Relaxed structures from a DFT study of an interstitial O at the 180° domain wall on (010) in polar orthorhombic (Pca21) Hf0.5Zr0.5O2

They can include metastable forms and reference structures, such as a clean host or a free molecule. Learned potentials proposed many of the starting structures, and made any amorphous part.

The defect with the wall at one place (Hf28O113Zr28, charge -2), relaxed in r2SCAN+rVV10:
169
Lattice="5.0629 5.2509 0 -5.0629 5.2509 0 0.001 0.0001 35.2089" pbc="T T T"
O -1.278 1.368 0.241
O -3.826 6.49 0.243
O 1.237 6.49 0.244
O -1.279 6.619 0.24
Hf 0.019 2.792 1.153
Zr -2.515 5.067 1.158
Zr 2.548 5.067 1.158
Hf 0.018 8.043 1.153
O 1.894 3.263 2.126
O 1.894 8.514 2.126
O -0.627 4.546 2.153
O -0.627 9.797 2.153
O -0.612 1.925 2.893
O -3.156 5.888 2.918
O 1.907 5.888 2.918
O -0.612 7.175 2.893
Hf 0.037 0.163 3.864
Hf 0.037 5.414 3.864
Zr -2.495 7.696 3.857
Zr 2.568 7.696 3.857
O -1.224 3.849 4.826
O -3.77 4.007 4.824
O 1.293 4.007 4.824
O -1.224 9.1 4.826
O 1.293 1.382 5.242
O -1.223 6.473 5.239
O 3.84 6.473 5.239
O 1.293 6.633 5.242
Hf 0.031 2.789 6.201
Zr -2.5 5.073 6.209
Zr 2.563 5.073 6.209
Hf 0.032 8.04 6.201
O 1.895 3.267 7.149
O 1.895 8.518 7.149
O -0.623 4.55 7.172
O -0.623 9.801 7.173
O -0.646 1.924 7.912
O -3.187 5.891 7.94
O 1.876 5.891 7.94
O -0.646 7.175 7.911
Hf -0.005 0.172 8.911
Hf -0.005 5.423 8.911
Zr -2.539 7.696 8.908
Zr 2.524 7.696 8.908
O 1.209 3.87 9.821
O -1.307 4 9.824
O 3.756 3.999 9.824
O 1.208 9.12 9.822
O 1.241 1.365 10.267
O -1.274 6.504 10.27
O 3.789 6.503 10.27
O 1.241 6.616 10.266
Hf -0.052 2.8 11.23
Zr -2.581 5.071 11.239
Zr 2.481 5.069 11.238
Hf -0.052 8.05 11.23
O -1.931 3.264 12.152
O 3.132 3.265 12.154
O 0.591 4.558 12.18
O 0.59 9.808 12.182
O 0.591 1.92 12.918
O -1.929 5.903 12.942
O 3.139 5.907 12.941
O 0.596 7.165 12.914
Hf -0.068 0.167 13.939
Hf -0.067 5.414 13.943
Zr -2.6 7.716 13.942
Zr 2.463 7.705 13.934
O 1.17 3.848 14.86
O -1.345 4.016 14.861
O 3.719 4.033 14.856
O 1.166 9.092 14.858
O -1.313 1.397 15.27
O -3.862 6.479 15.269
O 1.205 6.477 15.264
O -1.308 6.648 15.252
Hf -0.071 2.793 16.294
Zr -2.608 5.072 16.284
Zr 2.471 5.1 16.309
Hf -0.067 8.045 16.283
O -1.907 3.279 17.221
O 3.144 3.28 17.174
O 0.611 4.546 17.22
O 0.598 9.799 17.242
O -1.878 5.928 17.897
O 0.659 7.165 17.927
O 0.625 1.895 17.951
O 3.181 5.914 17.983
Zr -2.594 7.735 18.944
Hf -0.029 0.148 19.038
Hf -0.048 5.43 18.974
Zr 2.474 7.749 19.025
O 1.223 3.907 19.866
O -1.277 4.028 19.917
O 3.755 3.985 19.857
O 1.251 9.161 19.917
O -1.342 6.648 20.151
O -1.298 1.409 20.334
O 1.201 6.487 20.335
O 1.197 1.301 20.388
Hf -0.035 2.884 21.296
Zr 2.558 5.082 21.307
Zr -2.643 5.146 21.442
Hf -0.181 7.87 21.434
O 0.206 9.78 22.109
O 2.941 3.217 22.165
O -1.875 3.388 22.237
O 0.743 4.554 22.261
O -1.135 6.281 22.548
O 0.309 2.09 23.143
O 3.124 5.868 23.095
O 0.93 7.307 23.053
O -3.077 5.558 23.417
Hf 0.014 0.149 23.945
Hf 0.171 5.495 23.949
Zr -2.618 7.532 23.904
Zr -2.366 2.48 23.995
O 1.367 3.852 24.949
O -1.139 4.056 24.941
O -1.169 9.211 24.946
O 1.344 9.03 25.066
O -1.22 6.601 25.27
O -1.204 1.355 25.427
O 1.32 6.473 25.42
O -3.793 6.556 25.546
Zr -2.504 5.079 26.244
Hf 0.063 2.82 26.305
Zr 2.619 5.043 26.268
Hf 0.031 8.008 26.285
O -1.8 3.303 27.308
O 0.749 4.527 27.348
O -1.808 8.517 27.308
O 0.692 9.767 27.355
O -1.832 5.906 28.038
O 0.643 1.941 28.102
O 3.213 5.891 28.08
O 0.677 7.164 28.059
Hf -0.006 0.158 28.991
Hf 0 5.409 28.986
Zr -2.541 7.691 28.981
Zr 2.536 7.695 28.965
O 1.269 3.845 30.015
O -1.249 4.008 30.001
O 3.811 4.003 30.004
O 1.27 9.088 30.013
O -1.287 1.385 30.425
O -3.824 6.461 30.427
O 1.231 6.462 30.416
O -1.284 6.632 30.406
Hf -0.01 2.781 31.33
Zr -2.541 5.066 31.335
Zr 2.52 5.073 31.334
Hf -0.01 8.031 31.327
O -1.875 3.268 32.333
O -1.877 8.518 32.329
O 0.639 4.536 32.357
O 0.639 9.785 32.356
O 0.629 1.924 33.094
O -1.891 5.883 33.12
O 3.169 5.88 33.124
O 0.632 7.174 33.092
Hf -0.017 0.166 34.041
Hf -0.017 5.417 34.041
Zr -2.547 7.69 34.032
Zr 2.517 7.689 34.034
O -1.245 3.874 35.005
O -3.792 3.984 35.008
O 1.271 3.984 35.008
O -1.245 9.124 35.005

The defect with the wall at one place (Hf28O113Zr28, charge -2), relaxed in r2SCAN+rVV10:
169
Lattice="5.0629 5.2509 0 -5.0629 5.2509 0 0.001 0.0001 35.2089" pbc="T T T"
O -1.213 1.358 0.221
O -3.761 6.498 0.225
O 1.303 6.497 0.225
O -1.213 6.608 0.222
Hf 0.077 2.79 1.187
Zr -2.458 5.064 1.196
Zr 2.608 5.062 1.196
Hf 0.077 8.042 1.188
O -3.108 3.254 2.108
O 1.952 3.258 2.116
O -0.573 4.545 2.143
O -0.566 9.802 2.134
O -0.576 1.908 2.874
O -3.118 5.892 2.9
O 1.942 5.897 2.9
O -0.575 7.161 2.875
Hf 0.08 0.152 3.903
Hf 0.08 5.408 3.896
Zr -2.452 7.7 3.903
Zr 2.617 7.697 3.892
O -1.152 3.832 4.832
O -3.704 4.003 4.813
O 1.35 4.021 4.82
O -1.164 9.088 4.806
O 1.317 1.383 5.218
O -1.19 6.46 5.229
O 3.868 6.47 5.224
O 1.326 6.632 5.226
Hf 0.075 2.781 6.25
Hf 0.084 8.026 6.244
Zr -2.449 5.051 6.256
Zr 2.596 5.09 6.261
O 1.941 3.267 7.127
O -0.591 9.799 7.134
O -3.14 3.257 7.168
O -0.609 4.52 7.245
O -0.663 1.917 7.9
O -3.189 5.918 7.869
O -0.599 7.129 7.901
O 1.897 5.904 7.956
Hf -0.002 0.158 8.897
Zr -2.448 7.703 8.894
Hf 0.059 5.372 9.025
Zr 2.556 7.731 9.015
O -1.213 9.169 9.743
O 1.336 3.907 9.801
O -3.796 3.994 9.796
O 1.265 1.381 10.13
O -1.219 3.882 10.054
O -1.234 6.458 10.282
O 3.795 6.478 10.274
O 1.27 6.631 10.325
Hf 0.093 2.649 11.285
Zr 2.59 4.98 11.318
Zr -2.664 5.245 11.324
Hf 0.008 8.119 11.298
O -2.08 8.302 11.993
O -3.098 3.419 12.123
O 0.604 4.404 12.146
O -0.34 10.02 12.053
O -3.776 6.579 12.633
O -0.86 2.205 12.983
O -1.664 5.576 13.047
O 2.39 5.772 13.21
O 0.141 7.312 13.183
Zr -2.279 7.493 13.849
Hf -0.144 0.36 13.885
Hf 0.194 5.353 13.888
Zr 2.401 7.773 13.894
O 1.308 3.923 14.916
O -3.829 4.1 14.872
O -1.236 9.131 14.854
O -1.25 3.852 14.973
O -3.759 6.591 15.222
O -1.232 1.301 15.409
O -1.2 6.553 15.416
O 1.291 6.569 15.411
Hf 0.05 2.791 16.225
Zr -2.489 5.084 16.204
Zr 2.565 5.053 16.214
Hf 0.038 8.076 16.22
O -3.173 3.299 17.236
O 1.903 3.282 17.265
O -0.614 4.526 17.298
O -0.637 9.785 17.278
O -0.574 1.932 18.018
O -3.141 5.907 18.002
O 1.954 5.893 18.035
O -0.567 7.191 18.011
Hf 0.082 0.17 18.932
Hf 0.095 5.421 18.93
Zr -2.439 7.698 18.926
Zr 2.618 7.703 18.907
O -3.731 4.014 19.944
O -1.188 3.848 19.958
O 1.331 4.011 19.953
O -1.186 9.104 19.955
O -1.152 1.22 20.365
O -1.151 6.469 20.362
O -3.698 6.639 20.36
O 1.368 6.648 20.366
Hf 0.088 2.788 21.274
Zr -2.442 5.075 21.277
Zr 2.62 5.081 21.279
Hf 0.09 8.04 21.275
O -3.114 3.278 22.279
O 1.952 3.275 22.277
O -0.567 4.54 22.304
O -0.566 9.793 22.302
O -0.56 1.93 23.041
O -0.559 7.18 23.038
O -3.1 5.887 23.067
O 1.962 5.887 23.069
Hf 0.085 0.171 23.988
Hf 0.084 5.422 23.988
Zr -2.449 7.693 23.978
Zr 2.614 7.694 23.98
O 1.31 3.877 24.953
O -1.205 3.987 24.957
O 1.31 9.128 24.953
O -1.205 9.238 24.956
O -1.173 1.242 25.4
O -1.173 6.493 25.4
O -3.72 6.622 25.398
O 1.343 6.622 25.398
Hf 0.043 2.794 26.31
Zr -2.487 5.069 26.314
Zr 2.576 5.069 26.313
Hf 0.043 8.046 26.31
O -1.835 3.265 27.285
O -4.376 4.546 27.313
O 0.687 4.546 27.313
O -1.835 8.516 27.285
O 0.666 1.923 28.051
O -1.852 5.89 28.076
O 3.211 5.89 28.076
O 0.666 7.174 28.052
Hf 0.013 0.162 29.022
Hf 0.013 5.413 29.022
Zr -2.518 7.696 29.014
Zr 2.545 7.696 29.014
O 1.27 3.846 29.988
O -1.246 4.006 29.985
O 3.817 4.006 29.985
O 1.27 9.097 29.988
O -1.247 1.38 30.402
O -3.793 6.471 30.399
O 1.269 6.471 30.399
O -1.247 6.631 30.402
Hf 0.012 2.786 31.362
Zr -2.519 5.069 31.369
Zr 2.544 5.069 31.369
Hf 0.012 8.037 31.362
O -1.854 3.263 32.312
O 0.665 4.546 32.337
O -1.854 8.514 32.311
O 0.664 9.797 32.335
O 0.683 1.918 33.074
O -1.839 5.887 33.102
O 3.224 5.887 33.102
O 0.682 7.17 33.075
Hf 0.037 0.165 34.073
Hf 0.038 5.416 34.074
Zr -2.492 7.69 34.069
Zr 2.571 7.691 34.07
O -1.178 3.864 34.988
O -3.727 3.992 34.989
O 1.336 3.991 34.992
O -1.18 9.114 34.986

The defect with the wall at one place (Hf28O113Zr28, charge -2), relaxed in r2SCAN+rVV10:
169
Lattice="5.0629 5.2509 0 -5.0629 5.2509 0 0.001 0.0001 35.2089" pbc="T T T"
O -1.26 1.364 0.232
O -3.807 6.494 0.235
O 1.256 6.494 0.235
O -1.26 6.615 0.232
Hf 0.036 2.793 1.171
Zr -2.497 5.064 1.177
Zr 2.566 5.065 1.177
Hf 0.037 8.044 1.171
O 1.917 3.259 2.119
O -0.606 4.548 2.148
O 1.917 8.51 2.12
O -0.605 9.799 2.147
O -0.595 1.916 2.886
O -3.141 5.892 2.91
O 1.922 5.892 2.911
O -0.596 7.167 2.886
Hf 0.059 0.158 3.884
Hf 0.059 5.409 3.883
Zr -2.473 7.695 3.877
Zr 2.591 7.696 3.878
O -1.189 3.842 4.824
O -3.735 4.007 4.821
O 1.327 4.006 4.82
O -1.189 9.093 4.821
O 1.313 1.377 5.237
O -1.204 6.471 5.233
O 3.859 6.471 5.234
O 1.313 6.628 5.238
Hf 0.065 2.786 6.224
Zr -2.469 5.068 6.233
Zr 2.594 5.065 6.232
Hf 0.061 8.036 6.223
O -3.136 3.261 7.149
O 1.934 3.255 7.145
O -0.589 4.549 7.172
O -0.588 9.801 7.168
O -0.621 1.913 7.909
O -3.16 5.89 7.941
O 1.905 5.89 7.939
O -0.614 7.164 7.909
Hf 0.029 0.166 8.93
Hf 0.032 5.41 8.938
Zr -2.5 7.692 8.94
Zr 2.555 7.692 8.929
O 1.247 3.856 9.81
O -1.275 3.985 9.822
O 3.796 4.003 9.826
O 1.235 9.109 9.833
O 1.274 1.348 10.275
O -1.236 6.497 10.266
O 3.824 6.502 10.272
O 1.278 6.609 10.271
Hf -0.018 2.782 11.256
Zr -2.542 5.046 11.265
Zr 2.534 5.079 11.274
Hf -0.005 8.044 11.263
O 0.625 4.568 12.128
O -1.907 8.496 12.119
O -1.891 3.239 12.16
O 0.641 9.789 12.236
O 0.619 1.896 12.939
O -1.858 5.896 12.911
O 0.681 7.189 12.939
O 3.186 5.887 12.988
Hf 0.051 5.411 13.911
Zr -2.565 7.698 13.909
Hf -0.01 0.123 14.039
Zr 2.556 7.727 14.028
O 1.27 3.925 14.751
O -1.21 3.984 14.803
O -1.281 9.15 14.809
O -1.213 6.627 15.148
O 1.274 9.138 15.062
O -1.219 1.373 15.341
O -3.778 6.46 15.298
O 1.32 6.481 15.292
Hf 0.047 2.865 16.308
Zr 2.528 4.979 16.328
Zr -2.346 5.241 16.334
Hf -0.041 7.898 16.297
O 2.138 3.05 17.003
O -1.911 3.416 17.132
O 0.396 4.765 17.063
O -0.55 9.656 17.155
O -1.229 6.575 17.645
O 0.914 7.46 17.997
O -3.342 5.575 18.058
O -0.088 2.058 18.191
O 2.722 5.769 18.222
Zr -2.344 2.522 18.906
Hf 4.927 5.352 18.898
Hf 0.206 5.611 18.893
Zr -2.724 7.492 18.86
O 1.296 3.877 19.866
O -1.173 4.098 19.882
O -1.248 9.173 19.928
O 1.311 9.102 19.985
O -1.243 6.591 20.233
O -1.231 1.317 20.421
O -3.803 6.55 20.424
O 1.293 6.55 20.421
Hf 0.024 2.823 21.231
Zr -2.511 5.083 21.215
Zr 2.559 5.053 21.226
Hf 0.012 8.04 21.236
O -1.823 3.3 22.248
O 0.703 4.531 22.291
O -1.836 8.534 22.279
O 0.682 9.774 22.312
O 0.634 1.938 23.02
O -1.856 5.907 23.011
O 3.175 5.893 23.044
O 0.64 7.181 23.027
Hf -0.032 0.169 23.94
Hf -0.018 5.42 23.943
Zr -2.56 7.698 23.937
Zr 2.508 7.703 23.919
O 1.252 3.846 24.973
O -1.266 4.019 24.962
O 3.798 4.016 24.973
O 1.254 9.093 24.977
O -1.304 1.405 25.373
O -3.847 6.459 25.369
O 1.217 6.462 25.372
O -1.301 6.646 25.367
Hf -0.019 2.784 26.29
Zr -2.551 5.078 26.293
Zr 2.513 5.084 26.294
Hf -0.017 8.033 26.29
O -1.847 3.295 27.316
O 0.67 4.521 27.342
O -1.849 8.544 27.315
O 0.671 9.77 27.343
O 0.65 1.908 28.03
O 0.651 7.16 28.032
O -1.87 5.906 28.057
O 3.193 5.906 28.059
Hf -0.031 0.16 29.002
Hf -0.032 5.411 29.001
Zr -2.563 7.701 28.991
Zr 2.5 7.702 28.992
O 1.233 3.841 30.002
O -1.283 4.015 30
O 3.78 4.015 30
O 1.233 9.092 30.003
O -1.302 1.391 30.404
O -3.849 6.465 30.402
O 1.215 6.465 30.402
O -1.302 6.642 30.404
Hf -0.031 2.785 31.348
Hf -0.032 8.036 31.348
Zr -2.563 5.075 31.352
Zr 2.499 5.075 31.352
O -1.891 3.271 32.324
O 0.628 4.542 32.349
O -1.891 8.521 32.324
O 0.628 9.793 32.349
O 0.638 1.923 33.083
O -1.884 5.887 33.111
O 3.179 5.887 33.111
O 0.637 7.174 33.083
Hf -0.007 0.168 34.059
Hf -0.007 5.419 34.059
Zr -2.536 7.691 34.053
Zr 2.527 7.691 34.053
O -1.227 3.87 34.998
O -3.774 3.989 35.001
O 1.288 3.989 35.001
O -1.227 9.121 34.997

The defect with the wall at one place (Hf28O113Zr28, charge -2), relaxed in r2SCAN+rVV10:
169
Lattice="5.0629 5.2509 0 -5.0629 5.2509 0 0.001 0.0001 35.2089" pbc="T T T"
O -1.259 1.369 0.231
O -3.807 6.499 0.233
O 1.256 6.499 0.234
O -1.259 6.62 0.231
Hf 0.036 2.797 1.168
Zr -2.498 5.07 1.175
Zr 2.566 5.07 1.174
Hf 0.036 8.049 1.168
O -3.149 3.265 2.117
O 1.914 3.266 2.117
O -0.609 4.552 2.145
O -0.608 9.804 2.144
O -0.599 1.922 2.881
O -3.144 5.898 2.904
O 1.919 5.898 2.905
O -0.599 7.173 2.88
Hf 0.057 0.164 3.878
Hf 0.057 5.415 3.877
Zr -2.475 7.703 3.872
Zr 2.589 7.703 3.873
O -1.191 3.844 4.824
O -3.738 4.019 4.82
O 1.324 4.018 4.82
O -1.192 9.095 4.821
O 1.308 1.392 5.226
O -1.209 6.469 5.223
O 3.854 6.47 5.224
O 1.308 6.643 5.227
Hf 0.055 2.788 6.221
Zr -2.478 5.08 6.229
Zr 2.585 5.078 6.231
Hf 0.052 8.038 6.22
O 1.895 3.281 7.162
O -0.63 4.535 7.194
O 1.89 8.536 7.166
O -0.626 9.789 7.188
O -0.648 1.896 7.882
O -3.194 5.921 7.907
O 1.871 5.92 7.908
O -0.646 7.15 7.881
Hf 0.041 0.159 8.926
Hf 0.036 5.407 8.933
Zr -2.494 7.709 8.929
Zr 2.57 7.708 8.921
O 1.316 4.025 9.84
O -1.197 9.095 9.846
O -1.204 3.829 9.853
O -3.738 4.029 9.858
O -1.237 6.468 10.239
O 3.832 6.471 10.249
O 1.283 1.388 10.255
O 1.288 6.647 10.257
Hf 0.028 2.77 11.282
Zr -2.491 5.078 11.292
Zr 2.578 5.082 11.282
Hf 0.049 8.056 11.271
O 1.895 3.268 12.149
O -0.612 4.551 12.179
O 1.883 8.536 12.231
O -0.625 9.814 12.203
O -0.676 7.145 12.875
O -0.656 1.909 12.955
O -3.236 5.895 12.962
O 1.881 5.93 12.962
Hf 0.038 5.416 13.928
Zr -2.565 7.706 13.935
Hf -0.01 0.132 14.024
Zr 2.518 7.728 14.053
O 1.267 3.931 14.8
O -1.214 3.952 14.838
O -1.271 9.132 14.787
O -3.788 3.956 15.011
O -1.329 6.443 15.149
O 1.199 1.371 15.33
O 3.77 6.494 15.325
O 1.198 6.637 15.326
Hf 0.025 2.884 16.284
Zr 2.582 5.008 16.332
Zr -2.521 5.149 16.293
Hf -0.257 7.834 16.411
O 2.563 3.028 16.988
O -1.887 3.379 17.143
O -0.404 9.745 17.101
O 0.621 4.641 17.16
O -1.192 6.347 17.634
O 0.86 7.454 18.043
O -3.296 5.523 18.126
O 0.099 2.095 18.165
O 2.838 5.837 18.198
Zr -2.701 7.435 18.844
Hf -0.126 0.134 18.893
Zr -2.38 2.542 18.933
Hf 0.214 5.542 18.926
O 1.346 3.842 19.89
O -1.15 4.096 19.894
O -1.206 9.206 19.939
O 1.339 9.07 20.03
O -1.255 6.599 20.238
O -1.236 1.361 20.406
O -3.813 6.519 20.444
O 1.289 6.511 20.427
Hf 0.05 2.813 21.243
Zr -2.506 5.079 21.237
Zr 2.585 5.05 21.238
Hf 0.015 8.027 21.246
O -1.795 3.305 22.269
O 0.728 4.526 22.303
O -1.818 8.531 22.287
O 0.697 9.763 22.333
O 0.656 1.933 23.031
O -1.836 5.909 23.02
O 3.201 5.896 23.046
O 0.661 7.174 23.032
Hf -0.001 5.415 23.95
Zr -2.544 7.698 23.95
Zr 2.524 7.704 23.927
Hf -0.014 0.167 23.954
O 1.266 3.845 24.982
O -1.251 4.02 24.972
O 3.811 4.016 24.979
O 1.269 9.091 24.987
O -1.29 1.405 25.381
O -3.831 6.461 25.38
O 1.23 6.46 25.379
O -1.285 6.646 25.375
Hf -0.007 2.784 26.298
Zr -2.537 5.078 26.302
Zr 2.525 5.084 26.302
Hf -0.004 8.033 26.297
O -1.836 3.295 27.323
O 0.68 4.522 27.348
O -1.839 8.543 27.32
O 0.681 9.771 27.349
O 0.659 1.91 28.037
O 0.661 7.161 28.038
O -1.861 5.907 28.064
O 3.202 5.907 28.065
Hf -0.022 0.161 29.007
Hf -0.022 5.412 29.006
Zr -2.554 7.703 28.996
Zr 2.509 7.703 28.998
O 1.241 3.844 30.005
O -1.276 4.017 30.003
O 3.787 4.017 30.002
O 1.241 9.094 30.006
O -1.294 1.392 30.409
O -3.841 6.468 30.406
O 1.222 6.469 30.407
O -1.294 6.643 30.408
Hf -0.025 2.789 31.349
Hf -0.026 8.039 31.35
Zr -2.557 5.078 31.355
Zr 2.506 5.077 31.355
O -1.888 3.273 32.325
O 0.631 4.546 32.349
O -1.888 8.523 32.324
O 0.63 9.798 32.349
O 0.639 1.927 33.084
O -1.883 5.891 33.112
O 3.18 5.89 33.112
O 0.639 7.178 33.084
Hf -0.006 0.172 34.059
Hf -0.005 5.423 34.059
Zr -2.535 7.696 34.053
Zr 2.528 7.696 34.053
O -1.226 3.874 34.996
O -3.773 3.994 34.998
O 1.289 3.994 34.998
O -1.226 9.125 34.995

The defect with the wall at one place (Hf28O113Zr28, charge -2), relaxed in r2SCAN+rVV10:
169
Lattice="5.0629 5.2509 0 -5.0629 5.2509 0 0.001 0.0001 35.2089" pbc="T T T"
O -1.237 1.364 0.23
O -3.785 6.494 0.233
O 1.278 6.494 0.232
O -1.237 6.615 0.23
Hf 0.059 2.792 1.166
Zr -2.475 5.064 1.172
Zr 2.588 5.065 1.172
Hf 0.059 8.043 1.166
O -3.126 3.259 2.115
O 1.937 3.26 2.115
O -0.585 4.547 2.143
O -0.585 9.798 2.143
O -0.575 1.916 2.878
O -3.12 5.892 2.903
O 1.943 5.892 2.903
O -0.575 7.167 2.879
Hf 0.081 0.158 3.874
Hf 0.081 5.409 3.875
Zr -2.45 7.697 3.869
Zr 2.612 7.698 3.87
O -1.167 3.838 4.82
O -3.715 4.012 4.816
O 1.349 4.012 4.819
O -1.168 9.089 4.819
O 1.332 1.386 5.224
O -1.184 6.464 5.222
O 3.878 6.464 5.221
O 1.332 6.636 5.224
Hf 0.078 2.781 6.216
Zr -2.455 5.073 6.226
Zr 2.611 5.072 6.226
Hf 0.078 8.033 6.217
O -3.143 3.275 7.159
O 1.915 3.279 7.166
O -0.606 4.527 7.19
O -0.599 9.783 7.183
O -0.624 1.89 7.877
O -3.164 5.912 7.904
O 1.897 5.916 7.903
O -0.623 7.144 7.878
Hf 0.063 0.152 8.927
Hf 0.064 5.406 8.92
Zr -2.468 7.706 8.927
Zr 2.601 7.702 8.917
O -3.717 4.012 9.84
O 1.339 4.03 9.849
O -1.174 9.083 9.838
O -1.164 3.829 9.858
O 1.305 1.39 10.238
O 3.856 6.469 10.246
O 1.313 6.638 10.245
O -1.201 6.461 10.252
Hf 0.067 2.786 11.275
Zr -2.458 5.054 11.277
Zr 2.587 5.093 11.289
Hf 0.076 8.029 11.266
O 1.93 3.269 12.154
O 1.922 8.505 12.177
O -0.599 9.799 12.166
O -0.617 4.526 12.264
O -0.671 1.917 12.923
O -3.196 5.922 12.892
O -0.608 7.133 12.929
O 1.889 5.906 12.976
Hf -0.001 0.164 13.924
Zr -2.451 7.7 13.918
Zr 2.553 7.737 14.024
Hf 0.03 5.386 14.051
O 1.337 3.912 14.838
O -3.791 3.984 14.774
O -1.218 9.182 14.783
O -1.212 3.904 15.044
O 1.235 1.414 15.142
O -1.272 6.468 15.315
O 3.79 6.496 15.318
O 1.264 6.618 15.324
Hf 0.07 2.716 16.275
Zr 2.614 4.978 16.299
Hf 0.063 8.099 16.317
Zr -2.75 5.265 16.399
O -0.044 10.052 17.011
O -2.989 3.355 17.078
O -1.916 8.395 17.102
O 0.68 4.445 17.179
O 1.321 1.483 17.634
O -0.792 2.334 18.064
O -1.673 5.61 18.059
O 2.655 5.728 18.204
O 0.293 7.23 18.16
Hf -0.192 0.46 18.827
Hf 0.156 5.306 18.934
Zr -2.309 7.572 18.913
Zr 2.396 7.73 18.885
O 1.38 3.763 19.902
O -1.149 9.283 19.884
O -3.729 3.879 19.965
O -1.156 4.05 20.036
O -3.807 6.505 20.226
O -1.271 1.37 20.437
O 1.272 6.487 20.395
O -1.233 6.612 20.424
Hf 0.044 2.788 21.241
Zr -2.511 5.09 21.247
Zr 2.596 5.057 21.237
Hf 0.059 8.059 21.244
O -1.789 3.311 22.319
O -4.34 4.526 22.322
O 0.752 4.51 22.304
O -1.776 8.549 22.275
O 0.713 1.901 22.989
O 3.227 5.894 23.046
O 0.68 7.172 23.021
O -1.834 5.9 23.05
Hf 0.012 5.407 23.939
Zr -2.512 7.699 23.937
Zr 2.538 7.697 23.942
Hf 0.006 0.165 23.96
O 1.285 3.835 24.977
O -1.228 4.021 24.988
O 3.832 4.014 24.979
O 1.284 9.092 24.985
O -1.266 1.399 25.38
O -3.813 6.464 25.372
O 1.244 6.451 25.379
O -1.267 6.651 25.38
Hf 0.014 2.784 26.3
Zr -2.518 5.082 26.3
Zr 2.542 5.078 26.301
Hf 0.014 8.029 26.299
O -1.818 3.292 27.324
O -1.818 8.542 27.322
O 0.701 9.771 27.348
O 0.705 4.517 27.351
O 0.681 1.906 28.038
O 0.68 7.157 28.039
O -1.839 5.904 28.064
O 3.222 5.904 28.063
Hf -0.002 0.158 29.006
Hf -0.001 5.409 29.008
Zr -2.533 7.699 28.997
Zr 2.53 7.7 28.997
O 1.262 3.84 30.006
O -1.254 4.013 30.003
O 3.808 4.013 30.002
O 1.262 9.091 30.005
O -1.273 1.388 30.408
O -3.82 6.464 30.407
O 1.243 6.464 30.407
O -1.273 6.639 30.409
Hf -0.004 2.784 31.349
Hf -0.004 8.035 31.349
Zr -2.536 5.073 31.354
Zr 2.527 5.073 31.354
O -1.867 3.268 32.324
O 0.652 4.542 32.348
O -1.867 8.519 32.324
O 0.652 9.793 32.348
O 0.66 1.922 33.084
O -1.862 5.885 33.112
O 3.201 5.885 33.112
O 0.66 7.173 33.084
Hf 0.016 0.167 34.058
Hf 0.016 5.418 34.058
Zr -2.513 7.69 34.051
Zr 2.55 7.69 34.051
O -1.204 3.869 34.994
O -3.751 3.989 34.997
O 1.312 3.989 34.997
O -1.204 9.12 34.994
